Relaxed structures from a DFT study of these cases:
- an inhibitor layer of butanal (bound by butanal → C4H8O*) on Cu2O(100) with 5.6 bridging OH per nm² (a model of copper's native oxide)
- a full inhibitor layer of butanal (bound by butanal → C4H8O*) on Cu2O(100) with 5.6 bridging OH per nm² (a model of copper's native oxide)

They can include metastable forms and reference structures, such as a clean host or a free molecule. Learned potentials proposed many of the starting structures, and made any amorphous part.

A slab (C24Cu64H64O46), relaxed in r2SCAN+rVV10 with the first 56 atoms held:
198
Lattice="11.9648 0 0 0 11.9648 0 0 0 30" pbc="T T F"
H 2.984 0.804 6.008
H 8.967 0.816 6.012
H 5.975 3.802 6.002
H 11.955 3.81 6.005
H 2.991 6.791 6.003
H 8.97 6.787 6
H 5.982 9.79 6.003
H 11.963 9.783 6.015
O 5.976 2.989 6.521
O 11.957 2.994 6.521
O 2.989 5.976 6.522
O 8.971 5.975 6.521
O 5.98 8.975 6.521
O 11.962 8.967 6.53
O 2.984 11.954 6.526
O 8.966 11.963 6.525
Cu 1.565 0.014 7.71
Cu 4.402 0.014 7.711
Cu 7.549 0.019 7.712
Cu 10.384 0.017 7.71
Cu 1.411 3.013 7.706
Cu 4.558 3.011 7.706
Cu 7.394 3.013 7.707
Cu 10.54 3.014 7.707
Cu 1.57 6.001 7.707
Cu 4.406 5.999 7.709
Cu 7.552 5.999 7.706
Cu 10.388 6.001 7.708
Cu 1.416 8.988 7.714
Cu 4.563 8.997 7.707
Cu 7.397 8.995 7.708
Cu 10.542 8.988 7.713
O 5.975 0.001 8.656
O 2.984 2.989 8.651
O 8.967 2.991 8.653
O 5.98 5.982 8.652
O 11.962 5.983 8.652
O 2.992 8.972 8.655
O 8.968 8.971 8.656
O 11.957 11.963 8.655
Cu 2.983 1.487 9.713
Cu 5.978 1.505 9.71
Cu 8.969 1.488 9.714
Cu 11.959 1.503 9.708
Cu 2.985 4.491 9.708
Cu 5.98 4.481 9.716
Cu 8.97 4.493 9.71
Cu 11.96 4.482 9.714
Cu 2.989 7.469 9.715
Cu 5.978 7.486 9.708
Cu 8.969 7.469 9.718
Cu 11.961 7.485 9.71
Cu 2.986 10.476 9.71
Cu 5.977 10.463 9.717
Cu 8.969 10.476 9.71
Cu 11.958 10.46 9.715
O 2.916 0.004 10.775
O 8.968 0.002 10.788
O 0.048 2.993 10.793
O 6.005 2.987 10.81
O 2.932 5.983 10.787
O 9.135 5.975 10.759
O 0.01 8.962 10.798
O 5.899 8.967 10.797
Cu 4.503 5.969 11.724
Cu 7.536 2.987 11.837
Cu 7.651 6.033 11.816
Cu 7.418 9.039 11.819
Cu 10.488 11.926 11.841
Cu 4.347 0.023 11.924
Cu 7.46 0.05 11.855
Cu 10.501 2.987 11.854
Cu 1.556 3.112 11.868
Cu 4.529 3.088 11.914
Cu 10.546 6.027 11.927
Cu 1.478 6.05 11.893
Cu 10.456 8.999 11.852
Cu 1.497 9.135 11.878
Cu 4.453 9.079 11.939
Cu 1.459 11.957 11.901
O 6.056 6.075 12.687
O 9.011 3.021 12.922
O 8.912 9.057 12.853
O 11.941 11.78 12.949
O 5.922 11.888 12.865
O 3.034 3.192 12.96
O 0.046 6.116 13.015
O 2.972 9.421 12.967
Cu 9.086 7.236 13.517
Cu 2.791 1.314 13.558
Cu 0.019 1.484 13.725
Cu 6.13 4.504 13.686
Cu 9.169 4.818 13.672
Cu 11.902 9.918 13.699
Cu 9.221 1.444 13.845
Cu 0.004 4.478 13.842
Cu 5.409 7.375 13.807
Cu 9.051 10.611 13.802
Cu 6.35 10.431 13.916
Cu 3.371 4.646 14.024
Cu 5.366 1.116 14.132
Cu 2.659 10.864 14.137
Cu 2.279 8.227 14.201
Cu 11.539 7.421 14.281
O 0.083 2.955 14.865
O 9.267 0.017 15.022
O 6.835 3.417 15.072
H 0.967 2.866 15.266
O 4.635 8.076 15.328
H 7.618 3.998 15.41
O 1.487 7.044 15.359
H 10.156 11.81 15.38
O 4.951 2.243 15.523
O 8.664 5.09 15.488
O 8.435 7.42 15.495
H 7.227 8.644 15.505
O 6.563 9.386 15.483
O 2.484 1.747 15.622
O 3.437 5.747 15.559
H 4.005 6.571 15.574
O 10.737 8.398 15.653
O 11.702 10.473 15.674
H 3.441 1.998 15.812
H 9.339 7.787 15.808
H 0.687 10.823 15.837
O 2.097 11.416 15.81
H 6.962 6.129 15.924
C 6.029 2.822 16.129
C 8.056 6.151 16.1
C 5.305 8.981 16.118
H 7.083 0.975 16.236
H 1.58 5.21 16.207
C 2.142 6.157 16.151
H 4.744 9.926 16.171
C 11.448 9.27 16.444
C 2.044 0.667 16.467
H 8.852 2.663 16.574
H 0.988 0.91 16.688
H 0.472 8.862 16.703
H 5.688 3.645 16.783
C 6.891 1.833 16.896
C 8.213 2.378 17.416
H 5.994 7.415 17.377
H 2.796 7.721 17.417
H 9.713 10.073 17.38
H 3.914 0.7 17.496
H 10.477 6.399 17.463
C 2.439 6.694 17.544
C 5.6 8.427 17.505
H 2.001 3.39 17.57
H 9.954 4.742 17.598
C 8.345 6.16 17.601
H 9.105 0.436 17.713
H 6.282 1.47 17.732
C 10.661 9.619 17.693
C 2.853 0.619 17.758
H 5.807 11.225 17.767
H 7.497 9.388 17.866
H 3.694 3.281 18.031
H 8.038 3.292 17.995
C 9.761 5.749 17.974
H 3.244 6.105 17.997
H 0.407 7.227 17.977
H 8.126 7.154 18.002
H 4.639 8.318 18.014
H 7.632 5.475 18.077
H 10.418 8.681 18.208
H 11.532 11.525 18.17
H 2.707 11.583 18.174
C 8.947 1.36 18.276
C 2.673 3.11 18.383
C 6.531 9.274 18.366
C 1.222 6.677 18.453
H 9.923 1.734 18.595
H 0.87 5.645 18.558
C 11.418 10.542 18.639
C 5.96 10.649 18.68
C 2.468 1.66 18.807
H 0.467 10.15 18.785
H 1.419 1.507 19.086
H 8.373 1.114 19.173
H 2.487 3.79 19.218
H 4.996 10.568 19.19
H 6.726 8.733 19.298
H 6.634 11.222 19.32
C 9.96 5.805 19.482
H 3.053 1.462 19.71
H 1.87 8.303 19.729
H 10.95 5.457 19.776
C 1.521 7.271 19.821
H 9.837 6.823 19.864
H 9.702 11.047 19.86
H 9.224 5.176 19.992
C 10.724 10.682 19.986
H 2.304 6.705 20.333
H 0.637 7.275 20.462
H 10.671 9.716 20.495
H 11.249 11.378 20.642

A slab (C28Cu64H72O47), relaxed in r2SCAN+rVV10 with the first 56 atoms held:
211
Lattice="11.9648 0 0 0 11.9648 0 0 0 30" pbc="T T F"
H 2.984 0.804 6.008
H 8.967 0.816 6.012
H 5.975 3.802 6.002
H 11.955 3.81 6.005
H 2.991 6.791 6.003
H 8.97 6.787 6
H 5.982 9.79 6.003
H 11.963 9.783 6.015
O 5.976 2.989 6.521
O 11.957 2.994 6.521
O 2.989 5.976 6.522
O 8.971 5.975 6.521
O 5.98 8.975 6.521
O 11.962 8.967 6.53
O 2.984 11.954 6.526
O 8.966 11.963 6.525
Cu 1.565 0.014 7.71
Cu 4.402 0.014 7.711
Cu 7.549 0.019 7.712
Cu 10.384 0.017 7.71
Cu 1.411 3.013 7.706
Cu 4.558 3.011 7.706
Cu 7.394 3.013 7.707
Cu 10.54 3.014 7.707
Cu 1.57 6.001 7.707
Cu 4.406 5.999 7.709
Cu 7.552 5.999 7.706
Cu 10.388 6.001 7.708
Cu 1.416 8.988 7.714
Cu 4.563 8.997 7.707
Cu 7.397 8.995 7.708
Cu 10.542 8.988 7.713
O 5.975 0.001 8.656
O 2.984 2.989 8.651
O 8.967 2.991 8.653
O 5.98 5.982 8.652
O 11.962 5.983 8.652
O 2.992 8.972 8.655
O 8.968 8.971 8.656
O 11.957 11.963 8.655
Cu 2.983 1.487 9.713
Cu 5.978 1.505 9.71
Cu 8.969 1.488 9.714
Cu 11.959 1.503 9.708
Cu 2.985 4.491 9.708
Cu 5.98 4.481 9.716
Cu 8.97 4.493 9.71
Cu 11.96 4.482 9.714
Cu 2.989 7.469 9.715
Cu 5.978 7.486 9.708
Cu 8.969 7.469 9.718
Cu 11.961 7.485 9.71
Cu 2.986 10.476 9.71
Cu 5.977 10.463 9.717
Cu 8.969 10.476 9.71
Cu 11.958 10.46 9.715
O 3.004 0.003 10.791
O 0.058 2.993 10.77
O 5.949 2.993 10.799
O 3.021 5.986 10.806
O 8.936 5.981 10.796
O 0.058 8.96 10.785
O 5.968 8.967 10.77
O 8.893 11.959 10.8
Cu 10.48 11.875 11.739
Cu 7.483 3.021 11.813
Cu 1.559 3.139 11.837
Cu 10.471 3.053 11.755
Cu 1.495 6.079 11.831
Cu 1.603 9.125 11.797
Cu 1.487 11.884 11.841
Cu 4.439 0.155 11.947
Cu 7.396 0.171 11.877
Cu 4.475 3.074 11.913
Cu 4.527 5.963 11.872
Cu 7.487 5.992 11.933
Cu 10.388 6.058 11.925
Cu 7.45 9.029 11.857
Cu 10.525 8.986 11.863
Cu 4.524 9.157 11.89
O 8.995 3.085 12.835
O 8.988 8.989 12.847
O 11.928 11.668 12.842
O 11.954 6.208 12.872
O 3.05 9.508 12.909
O 5.948 0.215 13.003
O 2.983 3.167 12.974
O 5.985 6.052 12.976
Cu 2.723 1.267 13.529
Cu 0.019 1.414 13.534
Cu 9.371 1.461 13.599
Cu 6.133 7.908 13.634
Cu 0.164 9.829 13.649
Cu 5.932 10.321 13.564
Cu 11.902 4.556 13.687
Cu 8.837 7.222 13.658
Cu 6.314 4.409 13.786
Cu 9.142 4.76 13.814
Cu 3.54 4.553 14.048
Cu 5.285 1.511 14.108
Cu 2.46 8.176 14.058
Cu 11.705 7.464 14.24
Cu 2.595 10.789 14.216
Cu 8.227 9.853 14.27
O 11.958 2.948 14.594
O 9.457 11.956 14.781
O 4.786 8.089 15.004
H 0.816 2.844 15.103
O 1.801 6.833 15.112
H 10.296 11.499 15.073
O 6.849 3.328 15.302
H 4.353 6.615 15.26
O 4.699 2.653 15.448
H 7.764 0.817 15.514
O 2.318 1.681 15.547
O 3.838 5.766 15.479
O 11.51 10.417 15.532
H 7.685 3.924 15.644
O 8.787 7.104 15.619
O 5.262 10.275 15.576
H 3.213 2.096 15.733
O 8.776 4.784 15.717
C 8.432 0.005 15.85
O 11.02 8.153 15.82
H 0.466 10.805 15.824
O 1.829 11.385 15.806
H 9.732 7.471 15.851
H 6.182 10.531 15.874
O 7.813 10.751 15.851
H 1.478 4.507 15.989
C 2.597 6.29 16.076
C 4.946 8.955 16.075
C 5.71 3.229 16.192
C 8.389 5.944 16.362
H 7.287 6.007 16.389
C 10.928 9.399 16.391
C 2.064 0.595 16.483
H 10.913 1.228 16.467
H 5.415 4.253 16.473
H 6.958 8.436 16.452
H 9.867 9.681 16.456
H 9.618 2.38 16.607
H 3.973 9.072 16.582
H 4.106 0.199 16.837
C 1.88 5.153 16.778
H 2.951 7.041 16.801
H 1.139 0.879 17.011
C 6.029 8.475 17.028
C 10.071 1.513 17.105
C 9.081 0.355 17.178
H 6.389 1.446 17.177
H 3.461 3.782 17.206
H 1.013 5.592 17.276
H 11.026 6.328 17.321
H 5.781 7.44 17.294
H 1.665 9.181 17.31
C 3.246 0.527 17.429
C 6.05 2.451 17.45
H 10.536 4.652 17.433
H 0.766 7.695 17.457
H 9.573 11.425 17.57
H 3.437 1.546 17.772
C 2.702 4.334 17.762
C 8.95 6.045 17.781
C 11.545 9.425 17.788
H 8.273 0.583 17.88
H 8.018 3.21 17.92
C 10.41 5.634 17.898
C 0.898 8.677 17.909
H 5.112 2.326 17.994
H 8.805 7.074 18.133
H 6.052 10.364 18.077
H 11.649 10.466 18.119
H 2.043 3.581 18.209
C 6.207 9.303 18.302
H 2.759 10.608 18.338
H 11.407 2.632 18.406
C 7.023 3.164 18.371
H 8.347 5.41 18.433
C 10.593 1.907 18.48
H 6.685 4.202 18.474
H 4.098 5.85 18.458
H 10.812 8.961 18.461
H 7.246 9.223 18.637
C 3.068 11.607 18.652
C 3.369 5.145 18.865
H 10.97 1.033 19.018
H 9.808 2.351 19.095
H 4.23 8.895 19.098
H 4.045 11.488 19.13
H 1.069 0.257 19.269
C 10.87 5.599 19.348
H 11.93 5.342 19.432
H 2.635 5.718 19.437
H 2.284 8 19.441
C 1.337 8.535 19.359
C 5.272 8.861 19.421
H 3.899 4.493 19.565
C 2.085 0.216 19.665
H 7.413 1.49 19.708
H 5.491 7.833 19.722
C 7.088 2.532 19.755
H 10.724 6.567 19.833
H 1.461 9.505 19.843
H 2.368 1.236 19.942
H 10.305 4.858 19.92
H 0.594 7.976 19.932
H 6.103 2.545 20.23
H 5.364 9.496 20.304
H 7.78 3.065 20.41
H 2.056 11.587 20.58

A slab (C32Cu64H80O48), relaxed in r2SCAN+rVV10 with the first 56 atoms held:
224
Lattice="11.9648 0 0 0 11.9648 0 0 0 30" pbc="T T F"
H 2.984 0.804 6.008
H 8.967 0.816 6.012
H 5.975 3.802 6.002
H 11.955 3.81 6.005
H 2.991 6.791 6.003
H 8.97 6.787 6
H 5.982 9.79 6.003
H 11.963 9.783 6.015
O 5.976 2.989 6.521
O 11.957 2.994 6.521
O 2.989 5.976 6.522
O 8.971 5.975 6.521
O 5.98 8.975 6.521
O 11.962 8.967 6.53
O 2.984 11.954 6.526
O 8.966 11.963 6.525
Cu 1.565 0.014 7.71
Cu 4.402 0.014 7.711
Cu 7.549 0.019 7.712
Cu 10.384 0.017 7.71
Cu 1.411 3.013 7.706
Cu 4.558 3.011 7.706
Cu 7.394 3.013 7.707
Cu 10.54 3.014 7.707
Cu 1.57 6.001 7.707
Cu 4.406 5.999 7.709
Cu 7.552 5.999 7.706
Cu 10.388 6.001 7.708
Cu 1.416 8.988 7.714
Cu 4.563 8.997 7.707
Cu 7.397 8.995 7.708
Cu 10.542 8.988 7.713
O 5.975 0.001 8.656
O 2.984 2.989 8.651
O 8.967 2.991 8.653
O 5.98 5.982 8.652
O 11.962 5.983 8.652
O 2.992 8.972 8.655
O 8.968 8.971 8.656
O 11.957 11.963 8.655
Cu 2.983 1.487 9.713
Cu 5.978 1.505 9.71
Cu 8.969 1.488 9.714
Cu 11.959 1.503 9.708
Cu 2.985 4.491 9.708
Cu 5.98 4.481 9.716
Cu 8.97 4.493 9.71
Cu 11.96 4.482 9.714
Cu 2.989 7.469 9.715
Cu 5.978 7.486 9.708
Cu 8.969 7.469 9.718
Cu 11.961 7.485 9.71
Cu 2.986 10.476 9.71
Cu 5.977 10.463 9.717
Cu 8.969 10.476 9.71
Cu 11.958 10.46 9.715
O 5.965 2.992 10.789
O 11.908 2.99 10.779
O 3.23 5.979 10.786
O 8.743 5.984 10.758
O 0.03 8.974 10.784
O 5.975 8.973 10.777
O 2.935 11.956 10.8
O 9.002 11.952 10.819
Cu 1.593 6.005 11.629
Cu 10.287 6.039 11.728
Cu 4.455 0.092 11.83
Cu 10.377 2.967 11.821
Cu 1.475 3.222 11.787
Cu 1.467 0.003 11.913
Cu 7.466 0.057 11.853
Cu 7.456 2.872 11.861
Cu 4.482 3.127 11.9
Cu 1.526 8.868 11.868
Cu 4.543 8.861 11.931
Cu 7.449 9.013 11.875
Cu 10.508 9.034 11.873
Cu 10.519 11.961 11.888
Cu 4.631 5.936 12.023
Cu 7.457 6.007 12.071
O 11.94 6.242 12.47
O 5.948 0.158 12.875
O 8.926 2.828 12.937
O 2.933 3.345 12.876
O 3.023 8.613 12.922
O 8.985 8.951 12.887
O 0.012 11.937 13.018
O 6.049 5.96 13.213
Cu 11.809 4.667 13.424
Cu 9.125 4.724 13.528
Cu 2.678 1.601 13.553
Cu 0.136 10.05 13.563
Cu 5.866 10.301 13.561
Cu 6.194 4.112 13.72
Cu 6.211 7.88 13.665
Cu 0.067 1.655 13.78
Cu 9.203 7.269 13.793
Cu 11.891 7.547 13.81
Cu 9.453 1.365 13.914
Cu 5.367 1.62 13.873
Cu 2.562 7.064 13.881
Cu 3.702 4.552 14.125
Cu 8.388 10.17 14.112
Cu 2.575 9.754 14.287
O 0.056 3.292 14.658
O 3.072 0.534 15.127
O 2.138 5.81 15.236
O 5.177 8.038 15.233
O 6.801 2.961 15.321
O 4.61 2.506 15.427
O 8.488 4.701 15.357
O 9.873 0.351 15.473
H 3.706 1.212 15.535
H 7.528 3.684 15.547
H 4.807 6.572 15.482
O 11.931 8.061 15.543
O 7.81 11.236 15.481
H 10.513 11.542 15.498
O 5.425 10.303 15.607
O 11.574 10.334 15.597
O 4.369 5.677 15.691
O 9.453 6.739 15.699
H 0.586 5.34 15.82
H 10.312 6.257 15.826
H 0.627 10.443 15.797
H 6.337 10.654 15.823
H 10.381 3.495 15.913
C 11.465 3.668 15.907
H 7.481 6.423 15.872
O 2.071 10.562 15.86
O 11.612 5.074 16.033
H 10.143 8.965 15.986
H 1.247 0.444 16.065
C 8.395 5.847 16.101
C 2.228 11.901 16.127
C 8.663 0.052 16.223
C 5.677 2.878 16.227
C 3.076 6.019 16.243
C 5.201 9.011 16.209
C 11.228 9.031 16.168
H 8.226 1.046 16.366
H 3.119 7.081 16.53
H 5.509 3.881 16.647
H 4.196 9.089 16.655
H 6.143 0.902 16.831
H 7.233 8.883 16.802
H 11.882 1.861 16.929
H 1.249 3.017 16.939
C 0.164 2.921 17.044
H 3.076 4.124 17.216
C 5.943 1.86 17.326
C 6.253 8.726 17.272
H 9.304 10.345 17.384
H 3.897 11.762 17.417
C 2.872 0.178 17.48
C 2.852 5.166 17.475
H 6.184 7.659 17.511
H 2.925 1.263 17.641
C 8.467 5.53 17.593
C 8.987 11.377 17.559
H 9.108 4.652 17.715
H 1.6 8.35 17.668
C 11.527 9.03 17.685
H 7.87 2.732 17.768
H 1.797 5.223 17.756
H 0.421 7.065 17.756
H 5.011 1.739 17.884
H 7.458 5.228 17.898
H 10.989 0.066 17.97
H 11.791 10.043 17.994
C 0.65 8.065 18.133
H 8.033 11.309 18.089
H 8.491 7.594 18.221
H 10.603 8.787 18.216
C 7.052 2.242 18.307
H 4.77 5.586 18.341
H 10.041 6.784 18.295
H 5.919 10.59 18.313
C 9.995 0.154 18.42
H 9.761 1.223 18.42
C 11.666 3.413 18.411
H 10.584 3.262 18.503
H 11.823 4.494 18.479
C 8.974 6.649 18.488
H 2.158 10.405 18.495
C 3.715 5.642 18.634
C 6.114 9.538 18.559
C 2.151 11.487 18.643
H 1.099 11.792 18.648
H 7.479 1.333 18.737
H 3.507 6.703 18.805
H 4.04 9.034 19.009
H 6.064 4.021 19.082
H 7.068 9.524 19.096
C 6.569 3.126 19.448
H 0.223 1.634 19.533
H 1.496 2.848 19.469
C 5.025 9.008 19.483
C 0.417 2.708 19.551
C 0.777 8.044 19.651
H 3.664 3.799 19.776
H 5.233 7.972 19.76
C 3.477 4.866 19.919
H 10.223 10.522 19.873
C 10.011 11.594 19.85
C 8.754 6.351 19.964
H 1.572 7.373 19.983
H 0.995 9.039 20.048
H 3.857 11.59 19.971
C 2.795 11.847 19.975
H 5.856 2.585 20.075
H 7.397 3.45 20.082
H 11.809 7.706 20.115
H 2.716 0.954 20.173
H 7.689 6.233 20.187
H 2.442 4.977 20.254
H 9.255 5.423 20.254
H 9.039 11.748 20.327
H 4.962 9.591 20.404
H 10.763 0.131 20.463
H 0.104 3.089 20.525
H 9.142 7.151 20.598
H 4.13 5.21 20.724
H 2.328 11.318 20.808

A slab (C28Cu64H72O47), relaxed in r2SCAN+rVV10 with the first 56 atoms held:
211
Lattice="11.9648 0 0 0 11.9648 0 0 0 30" pbc="T T F"
H 2.984 0.804 6.008
H 8.967 0.816 6.012
H 5.975 3.802 6.002
H 11.955 3.81 6.005
H 2.991 6.791 6.003
H 8.97 6.787 6
H 5.982 9.79 6.003
H 11.963 9.783 6.015
O 5.976 2.989 6.521
O 11.957 2.994 6.521
O 2.989 5.976 6.522
O 8.971 5.975 6.521
O 5.98 8.975 6.521
O 11.962 8.967 6.53
O 2.984 11.954 6.526
O 8.966 11.963 6.525
Cu 1.565 0.014 7.71
Cu 4.402 0.014 7.711
Cu 7.549 0.019 7.712
Cu 10.384 0.017 7.71
Cu 1.411 3.013 7.706
Cu 4.558 3.011 7.706
Cu 7.394 3.013 7.707
Cu 10.54 3.014 7.707
Cu 1.57 6.001 7.707
Cu 4.406 5.999 7.709
Cu 7.552 5.999 7.706
Cu 10.388 6.001 7.708
Cu 1.416 8.988 7.714
Cu 4.563 8.997 7.707
Cu 7.397 8.995 7.708
Cu 10.542 8.988 7.713
O 5.975 0.001 8.656
O 2.984 2.989 8.651
O 8.967 2.991 8.653
O 5.98 5.982 8.652
O 11.962 5.983 8.652
O 2.992 8.972 8.655
O 8.968 8.971 8.656
O 11.957 11.963 8.655
Cu 2.983 1.487 9.713
Cu 5.978 1.505 9.71
Cu 8.969 1.488 9.714
Cu 11.959 1.503 9.708
Cu 2.985 4.491 9.708
Cu 5.98 4.481 9.716
Cu 8.97 4.493 9.71
Cu 11.96 4.482 9.714
Cu 2.989 7.469 9.715
Cu 5.978 7.486 9.708
Cu 8.969 7.469 9.718
Cu 11.961 7.485 9.71
Cu 2.986 10.476 9.71
Cu 5.977 10.463 9.717
Cu 8.969 10.476 9.71
Cu 11.958 10.46 9.715
O 2.992 0 10.794
O 0.111 2.993 10.767
O 5.938 2.992 10.803
O 3.015 5.986 10.809
O 8.916 5.979 10.796
O 0.038 8.963 10.78
O 5.995 8.967 10.766
O 8.885 11.961 10.8
Cu 10.524 3.08 11.744
Cu 10.474 11.923 11.735
Cu 7.482 3.051 11.802
Cu 1.484 6.097 11.83
Cu 10.492 8.99 11.835
Cu 1.587 9.094 11.78
Cu 7.384 0.186 11.868
Cu 1.59 3.138 11.866
Cu 4.484 3.076 11.946
Cu 4.515 5.969 11.885
Cu 7.455 5.98 11.921
Cu 10.37 6.048 11.924
Cu 7.476 9.021 11.854
Cu 4.538 9.08 11.875
Cu 1.482 11.916 11.856
Cu 4.414 0.152 11.966
O 9.022 3.166 12.786
O 11.913 11.746 12.849
O 11.934 6.222 12.866
O 8.995 8.979 12.87
O 3.051 9.352 12.898
O 5.937 0.227 12.996
O 3.001 3.158 13.024
O 5.974 6.032 12.992
Cu 5.951 10.313 13.5
Cu 2.717 1.278 13.6
Cu 0.04 1.48 13.575
Cu 9.356 1.545 13.582
Cu 8.817 7.175 13.626
Cu 6.192 7.897 13.639
Cu 0.104 9.864 13.574
Cu 11.956 4.593 13.728
Cu 6.283 4.382 13.816
Cu 9.09 4.706 13.924
Cu 2.407 7.987 13.973
Cu 5.282 1.488 14.143
Cu 3.58 4.543 14.089
Cu 2.59 10.734 14.082
Cu 11.685 7.493 14.219
Cu 8.226 9.859 14.279
O 9.413 0.058 14.735
O 0.063 3 14.654
H 10.245 11.533 15
O 1.817 6.624 15.062
O 4.934 8.043 15.066
H 0.888 2.904 15.159
H 4.453 6.605 15.303
O 6.83 3.331 15.365
O 11.427 10.447 15.444
H 7.729 0.85 15.524
O 4.703 2.579 15.525
O 3.923 5.758 15.514
O 5.262 10.299 15.486
O 8.721 7.213 15.601
O 1.719 11.429 15.561
O 2.349 1.677 15.701
H 7.606 3.947 15.72
H 0.406 10.857 15.66
C 8.421 0.048 15.833
O 8.72 4.897 15.778
H 9.677 7.544 15.826
O 10.996 8.185 15.792
H 6.171 10.569 15.801
H 3.282 2 15.897
O 7.822 10.784 15.85
C 2.671 6.29 16.073
C 4.937 9.007 16.054
H 10.851 1.381 16.339
C 5.692 3.189 16.262
H 7.193 6.139 16.337
C 1.979 0.5 16.437
H 1.814 4.365 16.448
C 8.296 6.076 16.362
H 3.908 9.131 16.435
C 10.945 9.433 16.364
H 5.372 4.204 16.539
H 9.89 9.697 16.531
H 9.528 2.47 16.623
H 2.997 7.164 16.659
H 6.9 8.604 16.757
H 1.025 0.752 16.932
H 1.738 9.304 16.926
H 4.014 0.184 17.045
C 10.048 1.603 17.048
C 2.094 5.257 17.021
C 9.111 0.403 17.142
H 6.456 1.435 17.228
H 0.927 7.794 17.247
C 5.896 8.683 17.189
H 1.164 5.674 17.42
H 10.902 6.459 17.439
C 3.013 0.136 17.491
C 6.058 2.414 17.513
H 9.66 11.489 17.491
H 10.386 4.799 17.635
H 5.632 7.687 17.566
C 1.088 8.795 17.646
C 11.703 9.489 17.69
H 3.716 4.098 17.821
C 8.79 6.217 17.801
H 2.843 11.053 17.753
H 8.327 0.582 17.884
H 5.985 10.705 17.924
H 5.116 2.229 18.035
H 7.979 3.282 17.982
C 10.24 5.811 18.022
H 11.802 10.536 18.007
H 8.626 7.254 18.115
C 3.055 4.9 18.156
H 11.403 2.763 18.283
C 5.885 9.693 18.33
C 10.662 1.968 18.393
C 6.992 3.171 18.444
H 8.151 5.601 18.439
H 3.71 5.757 18.358
H 11.069 8.997 18.438
H 3.118 2.037 18.502
H 6.596 4.187 18.564
C 2.905 0.992 18.745
H 11.162 1.104 18.842
H 7.98 9.548 18.833
H 4.915 9.665 18.838
H 2.73 8.226 18.954
C 1.754 8.718 19.011
H 1.866 0.978 19.095
H 9.905 2.312 19.103
H 1.606 3.717 19.264
C 7.01 9.45 19.328
C 2.353 4.494 19.444
H 1.91 9.711 19.443
H 4.862 0.48 19.54
C 10.606 5.874 19.498
H 11.642 5.579 19.67
H 1.137 8.15 19.713
H 7.476 1.499 19.752
C 7.118 2.53 19.819
H 6.954 8.445 19.756
C 3.82 0.513 19.864
H 1.84 5.35 19.888
H 10.474 6.883 19.899
H 9.971 5.204 20.087
H 3.061 4.111 20.183
H 6.978 10.167 20.151
H 3.548 11.467 20.179
H 6.15 2.508 20.325
H 7.815 3.081 20.454
H 3.759 1.163 20.739
